Relaxed structures from a DFT study of the Si adatom on Lu-terminated CrB-type LuSi(010)

They can include metastable forms and reference structures, such as a clean host or a free molecule. Learned potentials proposed many of the starting structures, and made any amorphous part.

A slab (Lu32Si33), relaxed in r2SCAN with the first 16 atoms held:
65
Lattice="7.4968 -8.2702 0 7.4968 8.2702 0 0 0 23" pbc="T T F"
Lu 8.434 -6.203 6.5
Lu 4.686 -2.068 6.5
Lu 8.434 -2.068 6.5
Lu 12.182 -2.068 6.5
Lu 4.686 2.068 6.5
Lu 8.434 2.068 6.5
Lu 12.182 2.068 6.5
Lu 8.434 6.203 6.5
Si 6.56 -4.135 7.131
Si 10.308 -4.135 7.131
Si 2.811 0 7.131
Si 6.56 0 7.131
Si 10.308 0 7.131
Si 14.056 0 7.131
Si 6.56 4.135 7.131
Si 10.308 4.135 7.131
Si 4.682 -4.134 8.728
Si 8.434 -4.138 8.713
Si 0.937 0.003 8.713
Si 4.689 -0.002 8.728
Si 8.434 -0.005 8.726
Si 12.179 -0.002 8.728
Si 4.689 4.136 8.728
Si 8.434 4.14 8.726
Lu 6.548 -6.203 9.311
Lu 2.812 -2.065 9.342
Lu 6.559 -2.07 9.342
Lu 10.309 -2.07 9.342
Lu 2.823 2.067 9.311
Lu 6.568 2.067 9.328
Lu 10.3 2.068 9.328
Lu 6.559 6.205 9.342
Lu 4.666 -4.113 11.595
Lu 8.435 -4.112 11.56
Lu 0.938 -0.025 11.56
Lu 4.706 -0.023 11.594
Lu 8.435 -0.02 11.595
Lu 12.162 -0.023 11.595
Lu 4.706 4.157 11.595
Lu 8.434 4.154 11.595
Si 6.518 -6.203 12.148
Si 2.854 2.067 12.148
Si 6.561 2.067 12.202
Si 10.307 2.067 12.202
Si 2.816 -2.052 12.265
Si 6.556 -2.084 12.264
Si 10.313 -2.084 12.264
Si 6.556 6.218 12.264
Si 8.434 -6.204 13.518
Si 4.704 2.067 13.826
Si 12.165 2.067 13.825
Si 4.686 -2.068 13.917
Si 8.435 -2.085 13.885
Si 12.183 -2.068 13.917
Si 8.434 2.067 13.864
Si 8.434 6.219 13.885
Lu 6.563 0.006 14.361
Lu 10.306 0.007 14.361
Lu 6.563 4.127 14.361
Lu 10.306 4.127 14.361
Lu 6.645 -4.245 14.453
Lu 10.224 -4.245 14.453
Lu 2.727 0.108 14.453
Lu 14.141 0.108 14.453
Si 8.435 -6.203 15.824

A slab (Lu32Si33), relaxed in r2SCAN with the first 16 atoms held:
65
Lattice="7.4968 -8.2702 0 7.4968 8.2702 0 0 0 23" pbc="T T F"
Lu 8.434 -6.203 6.5
Lu 4.686 -2.068 6.5
Lu 8.434 -2.068 6.5
Lu 12.182 -2.068 6.5
Lu 4.686 2.068 6.5
Lu 8.434 2.068 6.5
Lu 12.182 2.068 6.5
Lu 8.434 6.203 6.5
Si 6.56 -4.135 7.131
Si 10.308 -4.135 7.131
Si 2.811 0 7.131
Si 6.56 0 7.131
Si 10.308 0 7.131
Si 14.056 0 7.131
Si 6.56 4.135 7.131
Si 10.308 4.135 7.131
Si 4.685 -4.13 8.727
Si 8.43 -4.133 8.728
Si 0.933 -0.001 8.728
Si 4.685 0.003 8.714
Si 8.437 -0.001 8.728
Si 12.182 -0.005 8.727
Si 4.685 4.133 8.714
Si 8.437 4.137 8.728
Lu 6.55 -6.203 9.329
Lu 2.81 -2.065 9.342
Lu 6.559 -2.065 9.343
Lu 10.306 -2.07 9.343
Lu 2.798 2.068 9.312
Lu 6.57 2.068 9.312
Lu 10.315 2.068 9.329
Lu 6.559 6.2 9.343
Lu 4.681 -4.115 11.596
Lu 8.409 -4.112 11.595
Lu 0.913 -0.023 11.595
Lu 4.681 -0.024 11.562
Lu 8.449 -0.023 11.595
Lu 12.178 -0.019 11.595
Lu 4.681 4.159 11.562
Lu 8.449 4.158 11.595
Si 2.764 2.068 12.15
Si 6.554 -6.202 12.203
Si 6.597 2.068 12.15
Si 10.304 2.068 12.203
Si 2.803 -2.052 12.265
Si 6.559 -2.051 12.266
Si 10.3 -2.083 12.265
Si 6.559 6.187 12.266
Si 4.68 2.068 13.521
Si 8.411 -6.202 13.827
Si 8.447 2.068 13.826
Si 4.68 -2.051 13.887
Si 8.429 -2.067 13.918
Si 12.177 -2.083 13.886
Si 12.178 2.068 13.864
Si 8.429 6.203 13.918
Lu 6.552 -4.142 14.362
Lu 10.306 0.008 14.362
Lu 14.049 0.008 14.362
Lu 10.306 4.128 14.362
Lu 10.387 -4.243 14.454
Lu 2.89 0.109 14.454
Lu 6.47 0.109 14.455
Lu 6.47 4.027 14.455
Si 4.68 2.069 15.827
